Relaxed structures from a DFT study of these cases:
- the reaction NiCl2(NMe3)* + NMe3(g) → NiCl2(NMe3)2* at a top Ni atom (originally bonded to 5 O) on bare NiO(100)
- the etch reaction NiO(s) + 2 HCl(g) + 2 NMe3(g) → NiCl2(NMe3)2(g) + H2O(g) of bulk NiO (Fm-3m)
- the reaction Ni* + 2 HCl(g) + 2 NMe3(g) → Ni vacancy holding 2 H + NiCl2(NMe3)2(g) at a top Ni atom (originally bonded to 5 O) on bare NiO(100)
- a top Ni atom (originally bonded to 5 O) carrying 2 Cl and 1 NMe3 (the surface has 2 H on its O atoms) on bare NiO(100)
- the reaction NiCl2(NMe3)2* + 2 H* (on O) → Ni vacancy holding 2 H + NiCl2(NMe3)2(g) at a top Ni atom (originally bonded to 5 O) on bare NiO(100)
- a top Ni atom (originally bonded to 5 O) carrying 2 Cl and 2 NMe3 (the surface has 2 H on its O atoms) on bare NiO(100)

They can include metastable forms and reference structures, such as a clean host or a free molecule. Learned potentials proposed many of the starting structures, and made any amorphous part.

A slab (C3Cl2H11NNi80O80), relaxed in r2SCAN+rVV10 with the first 64 atoms held:
177
Lattice="11.7531 0 0 2.9383 11.7208 0 0 0 27.5" pbc="T T F"
O 0 0.001 6
O 2.938 0.001 6
O 5.876 0.001 6
O 8.815 0.001 6
Ni 1.469 1.471 6.013
Ni 4.407 1.471 6.012
Ni 7.346 1.471 6.012
Ni 10.284 1.471 6.012
O 2.938 2.932 6
O 5.876 2.932 6
O 8.815 2.932 6
O 11.753 2.932 6
Ni 1.469 4.401 6.013
Ni 4.407 4.401 6.013
Ni 7.346 4.401 6.013
Ni 10.284 4.401 6.013
O 2.938 5.862 6
O 5.876 5.862 6
O 8.815 5.862 6
O 11.753 5.862 6
Ni 4.407 7.331 6.013
Ni 7.346 7.331 6.013
Ni 10.284 7.331 6.013
Ni 13.222 7.331 6.013
O 2.938 8.792 6
O 5.877 8.792 6
O 8.815 8.792 6
O 11.753 8.792 6
Ni 4.407 10.261 6.013
Ni 7.346 10.261 6.013
Ni 10.284 10.261 6.013
Ni 13.222 10.261 6.013
Ni 2.938 2.915 8.049
Ni 5.877 2.915 8.049
Ni 8.815 2.915 8.049
Ni 11.753 2.915 8.049
Ni 2.938 5.845 8.049
Ni 5.877 5.845 8.049
Ni 8.815 5.845 8.049
Ni 11.753 5.845 8.049
Ni 2.938 8.775 8.049
Ni 5.877 8.775 8.049
Ni 8.815 8.775 8.049
Ni 11.753 8.775 8.049
Ni 2.938 11.705 8.049
Ni 5.876 11.705 8.049
Ni 8.815 11.705 8.049
Ni 11.753 11.705 8.049
O 1.469 1.448 8.062
O 4.407 1.448 8.061
O 7.346 1.448 8.061
O 10.284 1.448 8.062
O 1.469 4.378 8.062
O 4.407 4.378 8.062
O 7.346 4.378 8.062
O 10.284 4.378 8.062
O 4.407 7.308 8.062
O 7.346 7.308 8.062
O 10.284 7.308 8.062
O 13.222 7.308 8.062
O 4.407 10.238 8.062
O 7.346 10.238 8.062
O 10.284 10.238 8.062
O 13.222 10.238 8.062
Ni 1.468 1.439 10.123
Ni 4.409 1.443 10.124
Ni 7.346 1.443 10.124
Ni 10.284 1.439 10.125
O 2.94 2.909 10.13
O 5.873 2.914 10.132
O 8.812 2.909 10.13
O 11.751 2.908 10.126
Ni 1.471 4.374 10.132
Ni 4.403 4.379 10.147
Ni 7.342 4.378 10.138
Ni 10.28 4.375 10.124
O 5.882 5.825 10.137
O 8.811 5.839 10.131
O 11.754 5.838 10.13
Ni 4.406 7.299 10.125
Ni 7.339 7.307 10.133
Ni 10.283 7.302 10.127
Ni 13.228 7.296 10.146
O 2.926 8.771 10.138
O 5.882 8.772 10.133
O 8.818 8.767 10.124
O 11.761 8.762 10.133
Ni 4.411 10.224 10.133
Ni 7.343 10.229 10.129
Ni 10.288 10.231 10.123
Ni 13.229 10.226 10.138
O 2.939 11.693 10.131
O 5.875 11.699 10.124
O 8.82 11.7 10.122
O 11.759 11.694 10.129
O 2.927 5.825 10.153
O 4.396 7.281 12.115
O 1.459 1.434 12.182
O 4.412 1.438 12.186
O 7.357 1.439 12.186
O 10.28 1.429 12.192
Ni 2.935 2.896 12.201
Ni 5.878 2.908 12.203
Ni 8.808 2.901 12.202
Ni 11.743 2.89 12.193
O 1.471 4.372 12.202
O 7.326 4.392 12.227
O 10.273 4.357 12.186
Ni 8.802 5.836 12.213
Ni 11.747 5.826 12.201
Ni 5.832 5.874 12.222
O 7.342 7.303 12.202
O 10.28 7.297 12.189
Ni 2.98 8.708 12.219
Ni 8.821 8.77 12.195
Ni 11.764 8.757 12.209
O 4.412 10.225 12.201
O 7.363 10.24 12.182
O 10.297 10.236 12.185
O 13.252 10.202 12.232
Ni 2.941 11.675 12.213
Ni 5.887 11.69 12.194
Ni 8.825 11.697 12.196
Ni 11.763 11.683 12.2
O 4.394 4.378 12.262
Ni 2.959 5.851 12.278
O 13.235 7.278 12.26
Ni 5.856 8.738 12.263
O 2.952 0 14.247
Ni 1.465 1.39 14.223
Ni 4.42 1.415 14.234
Ni 7.35 1.41 14.236
Ni 10.283 1.406 14.237
O 2.908 2.835 14.232
O 5.903 2.861 14.226
Ni 1.393 4.27 14.219
Ni 10.253 4.349 14.226
O 11.69 5.787 14.233
Ni 10.276 7.281 14.238
Ni 7.39 7.376 14.236
O 8.868 8.757 14.247
O 11.737 8.772 14.229
Ni 4.51 10.237 14.234
Ni 10.291 10.216 14.234
Ni 7.396 10.251 14.24
O 8.819 2.873 14.262
O 11.72 2.863 14.25
Ni 4.388 4.243 14.334
Ni 7.389 4.298 14.277
O 6.003 5.821 14.287
O 8.807 5.821 14.265
Ni 13.114 7.254 14.336
O 2.95 8.869 14.286
O 6.014 8.88 14.283
Ni 13.183 10.256 14.285
O 2.943 11.678 14.269
O 8.842 11.695 14.253
O 11.756 11.684 14.258
O 2.783 5.675 14.444
H 5.418 6.229 14.94
H 3.352 8.266 14.926
H 11.439 4.089 16.436
Ni 2.614 5.489 16.351
H 1.395 2.519 16.461
Cl 4.596 4.454 16.722
Cl 13.309 7.47 16.733
C 1.719 2.857 17.446
C 11.741 4.515 17.395
H 11.522 5.58 17.405
H 2.786 2.678 17.551
N 1.441 4.303 17.566
H 1.164 2.308 18.215
H 11.195 4.007 18.198
C 1.834 4.754 18.919
H 1.599 5.812 19.027
H 2.904 4.599 19.053
H 1.287 4.18 19.676

A slab (C3Cl2H11NNi80O80), relaxed in r2SCAN+rVV10 with the first 64 atoms held:
177
Lattice="11.7531 0 0 2.9383 11.7208 0 0 0 27.5" pbc="T T F"
O 0 0.001 6
O 2.938 0.001 6
O 5.876 0.001 6
O 8.815 0.001 6
Ni 1.469 1.471 6.013
Ni 4.407 1.471 6.012
Ni 7.346 1.471 6.012
Ni 10.284 1.471 6.012
O 2.938 2.932 6
O 5.876 2.932 6
O 8.815 2.932 6
O 11.753 2.932 6
Ni 1.469 4.401 6.013
Ni 4.407 4.401 6.013
Ni 7.346 4.401 6.013
Ni 10.284 4.401 6.013
O 2.938 5.862 6
O 5.876 5.862 6
O 8.815 5.862 6
O 11.753 5.862 6
Ni 4.407 7.331 6.013
Ni 7.346 7.331 6.013
Ni 10.284 7.331 6.013
Ni 13.222 7.331 6.013
O 2.938 8.792 6
O 5.877 8.792 6
O 8.815 8.792 6
O 11.753 8.792 6
Ni 4.407 10.261 6.013
Ni 7.346 10.261 6.013
Ni 10.284 10.261 6.013
Ni 13.222 10.261 6.013
Ni 2.938 2.915 8.049
Ni 5.877 2.915 8.049
Ni 8.815 2.915 8.049
Ni 11.753 2.915 8.049
Ni 2.938 5.845 8.049
Ni 5.877 5.845 8.049
Ni 8.815 5.845 8.049
Ni 11.753 5.845 8.049
Ni 2.938 8.775 8.049
Ni 5.877 8.775 8.049
Ni 8.815 8.775 8.049
Ni 11.753 8.775 8.049
Ni 2.938 11.705 8.049
Ni 5.876 11.705 8.049
Ni 8.815 11.705 8.049
Ni 11.753 11.705 8.049
O 1.469 1.448 8.062
O 4.407 1.448 8.061
O 7.346 1.448 8.061
O 10.284 1.448 8.062
O 1.469 4.378 8.062
O 4.407 4.378 8.062
O 7.346 4.378 8.062
O 10.284 4.378 8.062
O 4.407 7.308 8.062
O 7.346 7.308 8.062
O 10.284 7.308 8.062
O 13.222 7.308 8.062
O 4.407 10.238 8.062
O 7.346 10.238 8.062
O 10.284 10.238 8.062
O 13.222 10.238 8.062
Ni 1.468 1.439 10.123
Ni 4.409 1.443 10.123
Ni 7.347 1.443 10.124
Ni 10.284 1.439 10.125
O 2.94 2.91 10.131
O 5.873 2.913 10.133
O 8.812 2.909 10.13
O 11.751 2.908 10.126
Ni 1.471 4.374 10.133
Ni 4.403 4.379 10.147
Ni 7.342 4.378 10.137
Ni 10.28 4.375 10.124
O 5.882 5.824 10.138
O 8.813 5.84 10.131
O 11.755 5.838 10.131
Ni 4.406 7.299 10.125
Ni 7.339 7.306 10.133
Ni 10.284 7.302 10.127
Ni 13.228 7.296 10.146
O 2.926 8.77 10.138
O 5.882 8.772 10.134
O 8.818 8.767 10.124
O 11.76 8.761 10.133
Ni 4.411 10.224 10.133
Ni 7.343 10.229 10.129
Ni 10.288 10.231 10.123
Ni 13.228 10.226 10.138
O 2.939 11.694 10.131
O 5.875 11.7 10.125
O 8.819 11.701 10.122
O 11.758 11.694 10.129
O 2.927 5.825 10.154
O 4.397 7.281 12.116
O 1.461 1.433 12.182
O 4.413 1.439 12.187
O 7.356 1.436 12.187
O 10.28 1.43 12.192
Ni 2.935 2.895 12.201
Ni 5.878 2.908 12.203
Ni 8.808 2.901 12.202
Ni 11.743 2.89 12.192
O 1.471 4.371 12.202
O 7.325 4.39 12.226
O 10.273 4.359 12.186
Ni 8.802 5.836 12.212
Ni 11.747 5.826 12.201
Ni 5.833 5.874 12.222
O 7.345 7.302 12.2
O 10.283 7.298 12.189
Ni 2.98 8.709 12.218
Ni 8.821 8.771 12.195
Ni 11.764 8.757 12.209
O 4.409 10.225 12.2
O 7.362 10.242 12.181
O 10.295 10.235 12.184
O 13.249 10.203 12.231
Ni 2.941 11.675 12.213
Ni 5.887 11.691 12.193
Ni 8.824 11.697 12.196
Ni 11.763 11.683 12.2
O 4.392 4.378 12.264
Ni 2.96 5.851 12.278
O 13.236 7.277 12.261
Ni 5.857 8.739 12.263
O 2.952 -0.001 14.246
Ni 1.462 1.389 14.222
Ni 4.419 1.413 14.234
Ni 7.35 1.411 14.236
Ni 10.282 1.405 14.237
O 2.908 2.835 14.234
O 5.902 2.861 14.225
O 11.721 2.862 14.249
Ni 1.392 4.27 14.22
Ni 10.254 4.349 14.225
O 11.692 5.785 14.233
Ni 10.276 7.281 14.238
Ni 7.391 7.378 14.236
O 8.868 8.76 14.246
O 11.737 8.773 14.229
Ni 4.509 10.237 14.233
Ni 10.29 10.217 14.233
Ni 7.395 10.251 14.24
O 8.818 2.874 14.262
Ni 4.387 4.242 14.334
Ni 7.391 4.299 14.277
O 6.015 5.823 14.286
O 8.811 5.822 14.265
Ni 13.113 7.255 14.338
O 2.951 8.862 14.281
O 6.013 8.88 14.281
Ni 13.182 10.255 14.285
O 2.94 11.675 14.269
O 8.841 11.696 14.252
O 11.754 11.683 14.258
O 2.786 5.674 14.446
H 3.374 8.251 14.901
H 5.43 6.209 14.953
H 11.509 3.971 16.421
Ni 2.628 5.498 16.357
H 1.593 2.503 16.482
Cl 4.622 4.485 16.722
Cl 13.29 7.46 16.733
H 11.521 5.506 17.328
C 11.776 4.449 17.365
C 1.816 2.859 17.489
N 1.479 4.295 17.575
H 2.876 2.72 17.682
H 1.221 2.295 18.216
H 11.231 3.956 18.179
C 1.824 4.785 18.927
H 1.527 5.829 19.017
H 2.899 4.693 19.08
H 1.299 4.19 19.683

A slab (C3Cl2H11NNi80O80), relaxed in r2SCAN+rVV10 with the first 64 atoms held:
177
Lattice="11.7531 0 0 2.9383 11.7208 0 0 0 27.5" pbc="T T F"
O 0 0.001 6
O 2.938 0.001 6
O 5.876 0.001 6
O 8.815 0.001 6
Ni 1.469 1.471 6.013
Ni 4.407 1.471 6.012
Ni 7.346 1.471 6.012
Ni 10.284 1.471 6.012
O 2.938 2.932 6
O 5.876 2.932 6
O 8.815 2.932 6
O 11.753 2.932 6
Ni 1.469 4.401 6.013
Ni 4.407 4.401 6.013
Ni 7.346 4.401 6.013
Ni 10.284 4.401 6.013
O 2.938 5.862 6
O 5.876 5.862 6
O 8.815 5.862 6
O 11.753 5.862 6
Ni 4.407 7.331 6.013
Ni 7.346 7.331 6.013
Ni 10.284 7.331 6.013
Ni 13.222 7.331 6.013
O 2.938 8.792 6
O 5.877 8.792 6
O 8.815 8.792 6
O 11.753 8.792 6
Ni 4.407 10.261 6.013
Ni 7.346 10.261 6.013
Ni 10.284 10.261 6.013
Ni 13.222 10.261 6.013
Ni 2.938 2.915 8.049
Ni 5.877 2.915 8.049
Ni 8.815 2.915 8.049
Ni 11.753 2.915 8.049
Ni 2.938 5.845 8.049
Ni 5.877 5.845 8.049
Ni 8.815 5.845 8.049
Ni 11.753 5.845 8.049
Ni 2.938 8.775 8.049
Ni 5.877 8.775 8.049
Ni 8.815 8.775 8.049
Ni 11.753 8.775 8.049
Ni 2.938 11.705 8.049
Ni 5.876 11.705 8.049
Ni 8.815 11.705 8.049
Ni 11.753 11.705 8.049
O 1.469 1.448 8.062
O 4.407 1.448 8.061
O 7.346 1.448 8.061
O 10.284 1.448 8.062
O 1.469 4.378 8.062
O 4.407 4.378 8.062
O 7.346 4.378 8.062
O 10.284 4.378 8.062
O 4.407 7.308 8.062
O 7.346 7.308 8.062
O 10.284 7.308 8.062
O 13.222 7.308 8.062
O 4.407 10.238 8.062
O 7.346 10.238 8.062
O 10.284 10.238 8.062
O 13.222 10.238 8.062
Ni 1.467 1.44 10.125
Ni 4.409 1.443 10.124
Ni 7.346 1.444 10.125
Ni 10.284 1.439 10.127
O 2.941 2.91 10.13
O 5.874 2.914 10.133
O 8.813 2.91 10.132
O 11.751 2.908 10.128
Ni 1.471 4.374 10.135
Ni 4.403 4.378 10.148
Ni 7.341 4.378 10.139
Ni 10.281 4.374 10.126
O 2.927 5.824 10.148
O 5.882 5.824 10.138
O 8.811 5.838 10.132
O 11.754 5.839 10.132
Ni 4.406 7.298 10.123
Ni 7.34 7.306 10.132
Ni 10.284 7.301 10.127
Ni 13.229 7.295 10.136
O 2.928 8.772 10.136
O 5.883 8.772 10.13
O 8.821 8.767 10.125
O 11.76 8.763 10.134
Ni 4.41 10.225 10.133
Ni 7.344 10.23 10.127
Ni 10.287 10.231 10.125
Ni 13.227 10.227 10.138
O 2.936 11.693 10.132
O 5.873 11.699 10.125
O 8.821 11.701 10.122
O 11.756 11.694 10.129
O 4.396 7.286 12.109
O 1.456 1.429 12.183
O 4.413 1.437 12.187
O 7.358 1.437 12.187
O 10.278 1.43 12.195
Ni 2.932 2.895 12.199
Ni 5.876 2.908 12.205
Ni 8.808 2.902 12.205
Ni 11.745 2.891 12.199
O 1.468 4.375 12.208
O 7.324 4.39 12.231
O 10.275 4.365 12.193
Ni 8.8 5.833 12.214
Ni 11.748 5.82 12.204
Ni 5.832 5.874 12.225
O 7.348 7.299 12.2
O 10.288 7.295 12.191
O 13.239 7.285 12.223
Ni 2.983 8.714 12.216
Ni 8.819 8.77 12.194
Ni 11.761 8.756 12.211
O 4.402 10.219 12.208
O 7.364 10.243 12.175
O 10.299 10.229 12.192
O 13.24 10.199 12.227
Ni 2.939 11.674 12.215
Ni 5.884 11.69 12.195
Ni 8.824 11.697 12.197
Ni 11.76 11.685 12.2
O 4.394 4.379 12.263
Ni 2.967 5.849 12.274
Ni 5.859 8.739 12.251
Ni 1.461 1.391 14.232
Ni 4.413 1.414 14.238
Ni 7.346 1.413 14.237
Ni 10.284 1.407 14.241
O 2.902 2.826 14.218
O 5.906 2.86 14.224
Ni 1.408 4.263 14.245
Ni 10.255 4.34 14.233
Ni 13.133 7.246 14.239
Ni 10.258 7.278 14.235
Ni 7.381 7.374 14.236
O 8.863 8.758 14.246
Ni 4.504 10.221 14.239
Ni 10.285 10.215 14.239
Ni 7.388 10.251 14.236
O 5.885 11.71 14.24
O 8.818 2.877 14.261
O 11.713 2.863 14.252
Ni 4.378 4.236 14.345
Ni 7.382 4.299 14.281
O 5.956 5.822 14.288
O 8.798 5.818 14.269
O 11.703 5.806 14.26
O 11.739 8.737 14.268
O 2.81 8.812 14.307
O 6.011 8.878 14.253
Ni 13.175 10.269 14.28
O 2.95 11.667 14.267
O 8.839 11.692 14.251
O 11.748 11.684 14.261
O 2.764 5.701 14.42
H 5.391 6.36 14.863
H 3.272 8.49 15.112
Ni 3.098 6.074 16.282
H 12.19 4.439 16.363
H 11.876 6.75 16.55
Cl 4.408 4.26 16.7
Cl 3.855 8.034 17.05
H 1.727 3.606 17.278
C 12.715 4.38 17.321
C 12.329 6.748 17.544
N 1.594 5.681 17.607
H 12.805 7.709 17.735
H 11.979 4.132 18.095
H 11.545 6.569 18.29
H 2.929 4.854 19.004
C 2.183 5.646 18.961
H 2.66 6.602 19.167
H 1.398 5.453 19.701

A slab (C3Cl2H11NNi80O80), relaxed in r2SCAN+rVV10 with the first 64 atoms held:
177
Lattice="11.7531 0 0 2.9383 11.7208 0 0 0 27.5" pbc="T T F"
O 0 0.001 6
O 2.938 0.001 6
O 5.876 0.001 6
O 8.815 0.001 6
Ni 1.469 1.471 6.013
Ni 4.407 1.471 6.012
Ni 7.346 1.471 6.012
Ni 10.284 1.471 6.012
O 2.938 2.932 6
O 5.876 2.932 6
O 8.815 2.932 6
O 11.753 2.932 6
Ni 1.469 4.401 6.013
Ni 4.407 4.401 6.013
Ni 7.346 4.401 6.013
Ni 10.284 4.401 6.013
O 2.938 5.862 6
O 5.876 5.862 6
O 8.815 5.862 6
O 11.753 5.862 6
Ni 4.407 7.331 6.013
Ni 7.346 7.331 6.013
Ni 10.284 7.331 6.013
Ni 13.222 7.331 6.013
O 2.938 8.792 6
O 5.877 8.792 6
O 8.815 8.792 6
O 11.753 8.792 6
Ni 4.407 10.261 6.013
Ni 7.346 10.261 6.013
Ni 10.284 10.261 6.013
Ni 13.222 10.261 6.013
Ni 2.938 2.915 8.049
Ni 5.877 2.915 8.049
Ni 8.815 2.915 8.049
Ni 11.753 2.915 8.049
Ni 2.938 5.845 8.049
Ni 5.877 5.845 8.049
Ni 8.815 5.845 8.049
Ni 11.753 5.845 8.049
Ni 2.938 8.775 8.049
Ni 5.877 8.775 8.049
Ni 8.815 8.775 8.049
Ni 11.753 8.775 8.049
Ni 2.938 11.705 8.049
Ni 5.876 11.705 8.049
Ni 8.815 11.705 8.049
Ni 11.753 11.705 8.049
O 1.469 1.448 8.062
O 4.407 1.448 8.061
O 7.346 1.448 8.061
O 10.284 1.448 8.062
O 1.469 4.378 8.062
O 4.407 4.378 8.062
O 7.346 4.378 8.062
O 10.284 4.378 8.062
O 4.407 7.308 8.062
O 7.346 7.308 8.062
O 10.284 7.308 8.062
O 13.222 7.308 8.062
O 4.407 10.238 8.062
O 7.346 10.238 8.062
O 10.284 10.238 8.062
O 13.222 10.238 8.062
Ni 1.473 1.438 10.135
Ni 4.402 1.443 10.136
Ni 7.342 1.446 10.128
Ni 10.29 1.438 10.128
O 2.942 2.907 10.138
O 5.868 2.911 10.139
O 8.814 2.904 10.127
O 11.758 2.903 10.129
Ni 1.476 4.373 10.135
Ni 7.341 4.371 10.135
Ni 10.286 4.366 10.119
O 2.935 5.822 10.137
O 5.884 5.824 10.138
O 8.813 5.835 10.123
O 11.752 5.834 10.115
Ni 4.403 7.3 10.122
Ni 7.343 7.301 10.127
Ni 10.283 7.302 10.116
Ni 13.23 7.301 10.118
O 2.934 8.778 10.139
O 5.884 8.778 10.139
O 8.812 8.771 10.122
O 11.751 8.772 10.116
Ni 7.34 10.233 10.137
Ni 10.283 10.239 10.119
Ni 13.23 10.23 10.135
O 2.945 11.694 10.138
O 5.873 11.692 10.141
O 8.811 11.701 10.128
O 11.755 11.7 10.127
Ni 4.403 4.377 10.15
Ni 4.406 10.226 10.152
O 4.417 7.29 12.109
O 1.47 1.429 12.207
O 4.402 1.438 12.208
O 7.346 1.443 12.196
O 10.291 1.431 12.195
Ni 2.936 2.905 12.223
Ni 5.867 2.914 12.228
Ni 8.819 2.89 12.198
Ni 11.763 2.89 12.207
O 10.286 4.349 12.18
O 1.477 4.373 12.206
O 7.341 4.378 12.21
Ni 8.823 5.816 12.191
Ni 11.749 5.814 12.176
Ni 5.841 5.861 12.223
O 7.351 7.296 12.188
O 10.283 7.297 12.169
O 13.207 7.295 12.154
Ni 5.845 8.721 12.221
Ni 8.822 8.774 12.19
Ni 11.748 8.773 12.175
O 7.34 10.215 12.217
O 10.282 10.246 12.18
O 13.229 10.218 12.206
Ni 2.944 11.673 12.223
Ni 5.87 11.675 12.235
Ni 8.812 11.704 12.2
Ni 11.76 11.694 12.202
O 4.401 4.383 12.275
Ni 2.963 5.871 12.259
Ni 2.967 8.708 12.26
O 4.407 10.202 12.275
Ni 7.348 1.423 14.245
Ni 10.295 1.403 14.246
Ni 10.306 4.318 14.227
O 8.894 5.79 14.245
O 11.72 5.799 14.218
Ni 7.542 7.279 14.208
Ni 10.305 7.277 14.212
Ni 13.116 7.276 14.151
O 8.892 8.774 14.245
O 11.716 8.759 14.215
Ni 10.302 10.234 14.226
Ni 1.472 1.402 14.258
Ni 4.401 1.441 14.257
O 2.917 2.878 14.271
O 5.872 2.891 14.267
O 8.842 2.855 14.257
O 11.758 2.869 14.262
Ni 1.445 4.332 14.253
Ni 7.43 4.265 14.255
O 2.81 5.838 14.313
O 6.161 5.801 14.292
O 2.802 8.731 14.326
O 6.16 8.763 14.291
Ni 13.196 10.216 14.255
Ni 7.43 10.296 14.265
O 5.875 11.679 14.276
O 8.835 11.713 14.259
O 11.754 11.685 14.258
O 14.678 11.678 14.271
Ni 4.339 4.349 14.356
Ni 4.343 10.21 14.363
H 5.703 5.947 15.145
H 5.702 8.612 15.143
Ni 3.376 7.27 15.672
H 12.315 6.064 16.35
H 12.314 8.478 16.344
Cl 4.51 5.322 16.63
Cl 4.52 9.224 16.635
H 1.802 5.185 17.277
C 12.917 6.069 17.261
N 2.014 7.274 17.303
C 12.915 8.478 17.255
H 13.553 9.363 17.266
H 12.249 6.05 18.131
H 12.248 8.501 18.126
C 2.731 7.277 18.597
H 3.356 6.392 18.67
H 3.353 8.165 18.668
H 1.997 7.277 19.412

A slab (C6Cl2H20N2Ni80O80), relaxed in r2SCAN+rVV10 with the first 64 atoms held:
190
Lattice="11.7531 0 0 2.9383 11.7208 0 0 0 27.5" pbc="T T F"
O 0 0.001 6
O 2.938 0.001 6
O 5.876 0.001 6
O 8.815 0.001 6
Ni 1.469 1.471 6.013
Ni 4.407 1.471 6.012
Ni 7.346 1.471 6.012
Ni 10.284 1.471 6.012
O 2.938 2.932 6
O 5.876 2.932 6
O 8.815 2.932 6
O 11.753 2.932 6
Ni 1.469 4.401 6.013
Ni 4.407 4.401 6.013
Ni 7.346 4.401 6.013
Ni 10.284 4.401 6.013
O 2.938 5.862 6
O 5.876 5.862 6
O 8.815 5.862 6
O 11.753 5.862 6
Ni 4.407 7.331 6.013
Ni 7.346 7.331 6.013
Ni 10.284 7.331 6.013
Ni 13.222 7.331 6.013
O 2.938 8.792 6
O 5.877 8.792 6
O 8.815 8.792 6
O 11.753 8.792 6
Ni 4.407 10.261 6.013
Ni 7.346 10.261 6.013
Ni 10.284 10.261 6.013
Ni 13.222 10.261 6.013
Ni 2.938 2.915 8.049
Ni 5.877 2.915 8.049
Ni 8.815 2.915 8.049
Ni 11.753 2.915 8.049
Ni 2.938 5.845 8.049
Ni 5.877 5.845 8.049
Ni 8.815 5.845 8.049
Ni 11.753 5.845 8.049
Ni 2.938 8.775 8.049
Ni 5.877 8.775 8.049
Ni 8.815 8.775 8.049
Ni 11.753 8.775 8.049
Ni 2.938 11.705 8.049
Ni 5.876 11.705 8.049
Ni 8.815 11.705 8.049
Ni 11.753 11.705 8.049
O 1.469 1.448 8.062
O 4.407 1.448 8.061
O 7.346 1.448 8.061
O 10.284 1.448 8.062
O 1.469 4.378 8.062
O 4.407 4.378 8.062
O 7.346 4.378 8.062
O 10.284 4.378 8.062
O 4.407 7.308 8.062
O 7.346 7.308 8.062
O 10.284 7.308 8.062
O 13.222 7.308 8.062
O 4.407 10.238 8.062
O 7.346 10.238 8.062
O 10.284 10.238 8.062
O 13.222 10.238 8.062
Ni 1.468 1.44 10.125
Ni 4.406 1.443 10.123
Ni 7.346 1.442 10.121
Ni 10.287 1.441 10.126
O 2.937 2.911 10.133
O 5.87 2.915 10.128
O 8.813 2.908 10.127
O 11.754 2.911 10.131
Ni 1.473 4.377 10.144
Ni 4.4 4.38 10.148
Ni 7.343 4.377 10.133
Ni 10.282 4.374 10.125
O 5.883 5.825 10.132
O 8.812 5.837 10.129
O 11.757 5.837 10.134
Ni 4.404 7.299 10.128
Ni 7.34 7.306 10.131
Ni 10.284 7.3 10.126
Ni 13.229 7.294 10.148
O 2.926 8.771 10.136
O 5.88 8.771 10.134
O 8.817 8.766 10.124
O 11.761 8.761 10.131
Ni 4.411 10.224 10.132
Ni 7.343 10.229 10.129
Ni 10.287 10.231 10.121
Ni 13.228 10.227 10.135
O 2.94 11.694 10.13
O 5.875 11.699 10.124
O 8.819 11.7 10.121
O 11.761 11.695 10.127
O 2.928 5.826 10.159
O 4.399 7.284 12.123
O 1.457 1.43 12.185
O 4.407 1.437 12.185
O 7.357 1.435 12.179
O 10.282 1.43 12.192
Ni 2.93 2.897 12.207
Ni 5.874 2.906 12.192
Ni 8.809 2.897 12.199
Ni 11.75 2.897 12.202
O 1.484 4.383 12.237
O 7.331 4.385 12.218
O 10.27 4.357 12.187
Ni 8.802 5.832 12.212
Ni 11.748 5.82 12.206
Ni 5.84 5.867 12.208
O 7.347 7.304 12.196
O 10.277 7.291 12.188
Ni 2.975 8.715 12.215
Ni 8.82 8.769 12.193
Ni 11.762 8.753 12.199
O 4.412 10.227 12.2
O 7.359 10.239 12.181
O 10.292 10.234 12.179
O 13.248 10.206 12.225
Ni 2.94 11.676 12.213
Ni 5.884 11.692 12.195
Ni 8.821 11.697 12.193
Ni 11.762 11.683 12.197
O 4.387 4.382 12.268
Ni 2.966 5.855 12.294
O 13.242 7.272 12.269
Ni 5.857 8.739 12.26
Ni 1.457 1.396 14.228
Ni 4.415 1.417 14.234
Ni 7.35 1.406 14.228
Ni 10.285 1.406 14.235
O 2.896 2.828 14.236
O 5.912 2.853 14.201
O 11.723 2.865 14.246
Ni 10.254 4.335 14.228
O 11.676 5.776 14.234
Ni 10.269 7.274 14.236
Ni 7.387 7.368 14.232
O 8.862 8.753 14.25
O 11.725 8.777 14.205
Ni 4.505 10.24 14.234
Ni 10.285 10.215 14.225
Ni 7.393 10.252 14.238
O 8.814 2.87 14.261
Ni 4.373 4.228 14.344
Ni 1.419 4.303 14.276
Ni 7.377 4.287 14.262
O 8.789 5.811 14.268
O 5.98 5.857 14.25
Ni 13.093 7.236 14.344
O 2.984 8.862 14.272
O 6.01 8.876 14.287
Ni 13.174 10.243 14.273
O 2.934 11.666 14.273
O 5.889 11.716 14.252
O 8.836 11.694 14.252
O 11.755 11.681 14.257
O 2.827 5.711 14.639
H 5.255 6.314 14.699
H 3.395 8.124 14.744
H 5.151 7.954 16.294
H 1.249 3.422 16.468
H 11.979 4.883 16.646
Cl 13.045 7.46 16.646
Cl 4.605 4.172 16.657
Ni 2.954 5.823 16.682
H 5.94 6.468 16.883
C 12.487 4.076 17.178
C 5.435 7.385 17.183
H 3.372 8.923 17.599
H 11.742 3.467 17.711
H 6.13 8.006 17.766
N 4.249 7.049 17.996
H 2.857 2.867 18.059
N 1.725 4.641 18.111
C 3.649 8.314 18.455
H 12.215 6.236 18.653
C 2.396 3.521 18.793
H 5.149 5.362 18.869
H 2.75 8.11 19.034
C 12.771 5.435 19.129
H 4.371 8.86 19.077
C 4.698 6.301 19.18
H 1.663 2.956 19.383
H 3.172 3.899 19.456
H 12.082 4.792 19.694
H 5.434 6.891 19.743
H 1.738 5.864 19.826
H 3.847 6.102 19.83
